Relaxed structures from a DFT study of a free-standing (001) film of 6 cation layers cut from non-polar orthorhombic (Pbcn) Hf0.5Zr0.5O2; indexed on a 5.0 × 5.7 × 5.2 Å cell, Hf and Zr in alternate planes, with 1 H2O taken up on each face per 28 Å² cell

They can include metastable forms, forms that only their symmetry keeps from distorting, and reference structures, such as a clean host or a free molecule. Many lattices were held, and may come from another functional. Learned potentials proposed many of the starting structures, and made any amorphous part.

A film (4 H, 6 Hf, 26 O and 6 Zr atoms), relaxed in r2SCAN+rVV10:
42
Lattice="4.9509 0 0 0 5.6926 0 0 0 32.3" pbc="T T F"
H 0.703 0.857 6.987
O 0.96 0.749 7.903
H 2.438 0.217 8.282
O 3.171 5.37 8.706
O 3.566 2.453 8.819
Hf 4.689 0.978 9.513
Zr 2.372 3.717 9.715
O 0.724 4.954 10.402
O 1.159 2.161 10.481
O 3.641 0.653 11.352
O 3.276 3.504 11.445
Hf 4.73 4.708 12.216
Zr 2.217 1.758 12.27
O 1.056 3.416 13.137
O 0.867 0.547 13.186
O 3.551 5.115 13.913
O 3.304 2.253 13.965
Zr 2.179 3.91 14.836
Hf 4.646 1.031 14.859
O 1.043 2.252 15.752
O 0.8 5.107 15.78
O 3.514 0.588 16.521
O 3.272 3.442 16.549
Hf 4.618 4.664 17.442
Zr 2.135 1.784 17.466
O 1.009 3.442 18.335
O 0.763 0.58 18.388
O 3.446 5.15 19.114
O 3.259 2.28 19.164
Zr 2.097 3.937 20.03
Hf 4.535 0.987 20.085
O 1.041 2.189 20.857
O 0.671 5.04 20.947
O 3.156 3.536 21.819
O 3.591 0.742 21.899
Zr 1.946 1.98 22.586
Hf 4.577 4.718 22.788
O 0.747 3.243 23.482
O 1.144 0.326 23.592
H 1.875 5.478 24.017
O 3.352 4.942 24.397
H 3.607 4.83 25.313

A film (4 H, 6 Hf, 26 O and 6 Zr atoms), relaxed in r2SCAN+rVV10:
42
Lattice="4.9509 0 0 0 5.6926 0 0 0 32.2" pbc="T T F"
H 0.679 0.87 7.005
O 0.934 0.759 7.921
H 2.413 0.223 8.299
O 3.146 5.376 8.723
O 3.541 2.461 8.838
Hf 4.662 0.985 9.53
Zr 2.347 3.724 9.735
O 0.701 4.963 10.419
O 1.132 2.168 10.499
O 3.614 0.658 11.369
O 3.252 3.509 11.464
Hf 4.707 4.716 12.232
Zr 2.188 1.762 12.289
O 0.837 0.556 13.208
O 1.035 3.425 13.153
O 3.528 5.115 13.931
O 3.274 2.248 13.987
Zr 2.159 3.913 14.85
Hf 4.613 1.027 14.89
O 1 2.269 15.777
O 0.786 5.11 15.796
O 3.488 0.568 16.547
O 3.257 3.422 16.561
Zr 2.109 1.787 17.472
Hf 4.621 4.622 17.46
O 0.73 0.578 18.386
O 1.012 3.436 18.396
O 3.45 5.083 19.121
O 3.223 2.231 19.183
Hf 4.526 0.956 20.056
Zr 2.141 3.892 20.126
O 0.949 2.191 20.942
O 0.687 5.039 20.965
O 3.389 0.524 21.756
O 3.225 3.374 21.838
Zr 1.923 1.729 22.583
Hf 4.554 4.729 22.773
O 0.681 0.567 23.507
O 1.061 3.44 23.58
H 1.796 4.011 23.962
O 3.225 4.714 24.319
H 3.373 5.071 25.195

A film (4 H, 6 Hf, 26 O and 6 Zr atoms), relaxed in r2SCAN+rVV10:
42
Lattice="4.9509 0 0 0 5.6926 0 0 0 31.3" pbc="T T F"
H 2.15 0.412 7.01
H 4.102 2.919 7.179
O 1.382 5.598 7.303
O 3.608 2.23 7.652
O 3.87 4.866 7.868
Hf 4.852 0.76 8.553
Zr 2.314 3.988 8.679
O 1.236 2.236 9.278
O 1.046 5.163 9.813
O 3.693 0.634 10.273
O 3.303 3.496 10.379
Zr 2.182 1.733 11.133
Hf 4.682 4.667 11.312
O 1.038 3.358 12.108
O 0.851 0.584 12.217
O 3.285 2.229 12.863
O 3.532 5.116 12.939
Hf 4.629 1.068 13.839
Zr 2.157 3.86 13.811
O 0.798 5.093 14.739
O 1.04 2.25 14.752
O 3.522 0.574 15.515
O 3.298 3.404 15.492
Hf 4.629 4.644 16.398
Zr 2.147 1.762 16.457
O 1.027 3.431 17.306
O 0.778 0.553 17.362
O 3.276 2.266 18.138
O 3.46 5.129 18.082
Zr 2.11 3.925 19.001
Hf 4.548 0.964 19.056
O 1.052 2.172 19.822
O 0.685 5.025 19.924
O 3.166 3.519 20.793
O 3.599 0.721 20.866
Zr 1.955 1.96 21.552
Hf 4.587 4.7 21.763
O 0.757 3.222 22.449
O 1.153 0.309 22.567
H 1.886 5.464 22.993
O 3.366 4.932 23.373
H 3.624 4.833 24.29

A film (4 H, 6 Hf, 26 O and 6 Zr atoms), relaxed in r2SCAN+rVV10:
42
Lattice="4.9509 0 0 0 5.6926 0 0 0 32.1" pbc="T T F"
H 0.925 0.645 7.024
O 1.068 1.012 7.898
H 2.497 1.709 8.256
O 3.232 2.279 8.638
O 3.613 5.153 8.709
Hf 4.691 0.991 9.445
Zr 2.376 3.989 9.637
O 1.067 2.346 10.381
O 0.908 5.197 10.461
O 3.605 0.677 11.252
O 3.347 3.524 11.278
Zr 2.148 1.822 12.093
Hf 4.721 4.763 12.16
O 1.074 3.489 13.032
O 0.837 0.637 13.103
O 3.272 2.269 13.827
O 3.562 5.13 13.83
Zr 2.185 3.926 14.743
Hf 4.609 1.081 14.772
O 1.012 2.304 15.664
O 0.808 5.144 15.67
O 3.496 0.574 16.428
O 3.293 3.415 16.435
Hf 4.646 4.638 17.327
Zr 2.121 1.793 17.356
O 0.742 0.589 18.269
O 1.033 3.45 18.271
O 3.467 5.083 18.995
O 3.23 2.23 19.066
Hf 4.534 0.955 19.939
Zr 2.154 3.897 20.005
O 0.958 2.194 20.82
O 0.699 5.041 20.846
O 3.397 0.521 21.638
O 3.236 3.373 21.717
Zr 1.93 1.73 22.461
Hf 4.565 4.727 22.655
O 0.692 0.566 23.388
O 1.072 3.44 23.461
H 1.807 4.009 23.843
O 3.236 4.707 24.201
H 3.38 5.071 25.076

A film (4 H, 6 Hf, 26 O and 6 Zr atoms), relaxed in r2SCAN+rVV10:
42
Lattice="4.9509 0 0 0 5.6926 0 0 0 31.1" pbc="T T F"
H 0.946 0.581 6.976
O 1.084 0.95 7.849
H 2.514 1.654 8.212
O 3.249 2.223 8.596
O 3.628 5.095 8.663
Hf 4.708 0.933 9.395
Zr 2.391 3.933 9.596
O 1.084 2.288 10.333
O 0.922 5.141 10.418
O 3.619 0.619 11.203
O 3.361 3.469 11.238
Zr 2.165 1.763 12.047
Hf 4.733 4.712 12.117
O 1.083 3.428 12.986
O 0.853 0.582 13.058
O 3.287 2.212 13.781
O 3.575 5.085 13.786
Hf 4.634 1.034 14.733
Zr 2.198 3.874 14.685
O 1.032 2.256 15.645
O 0.82 5.084 15.606
O 3.53 0.539 16.395
O 3.316 3.366 16.373
Zr 2.172 1.773 17.326
Hf 4.67 4.571 17.278
O 0.802 0.519 18.196
O 1.059 3.412 18.266
O 3.491 5.032 18.91
O 3.289 2.259 19.031
Hf 4.597 0.95 19.825
Zr 2.158 3.895 20.004
O 1.027 2.127 20.753
O 0.641 4.987 20.865
O 3.28 0.442 21.317
O 3.099 3.376 21.859
Zr 2.016 1.628 22.451
Hf 4.433 4.855 22.584
O 0.461 0.751 23.266
O 0.727 3.387 23.485
O 2.952 0.019 23.831
H 0.233 2.698 23.957
H 2.184 5.205 24.124

A film (4 H, 6 Hf, 26 O and 6 Zr atoms), relaxed in r2SCAN+rVV10:
42
Lattice="4.9509 0 0 0 5.6926 0 0 0 32.2" pbc="T T F"
H 0.954 0.581 6.99
O 1.098 0.943 7.865
H 2.528 1.64 8.224
O 3.263 2.21 8.606
O 3.642 5.085 8.679
Hf 4.722 0.923 9.413
Zr 2.404 3.919 9.604
O 1.099 2.276 10.351
O 0.938 5.127 10.426
O 3.64 0.609 11.222
O 3.379 3.456 11.244
Zr 2.187 1.756 12.064
Hf 4.756 4.691 12.125
O 1.109 3.42 13.001
O 0.879 0.561 13.069
O 3.312 2.206 13.796
O 3.598 5.066 13.794
Hf 4.649 1.008 14.73
Zr 2.216 3.87 14.712
O 1.064 2.225 15.614
O 0.836 5.072 15.647
O 3.536 0.521 16.393
O 3.327 3.369 16.405
Zr 2.158 1.738 17.299
Hf 4.665 4.596 17.326
O 0.795 0.541 18.227
O 1.061 3.38 18.22
O 3.314 2.213 19.014
O 3.513 5.054 19
Hf 4.636 0.987 19.91
Zr 2.218 3.77 19.951
O 0.725 4.959 20.735
O 1.083 2.125 20.803
O 3.557 0.597 21.669
O 3.133 3.527 21.798
Hf 4.742 4.741 22.431
Zr 2.104 1.774 22.681
O 0.973 0.323 23.364
O 0.571 3.125 23.457
H 4.795 2.581 23.888
O 3.344 2.003 24.294
H 3.162 1.791 25.21
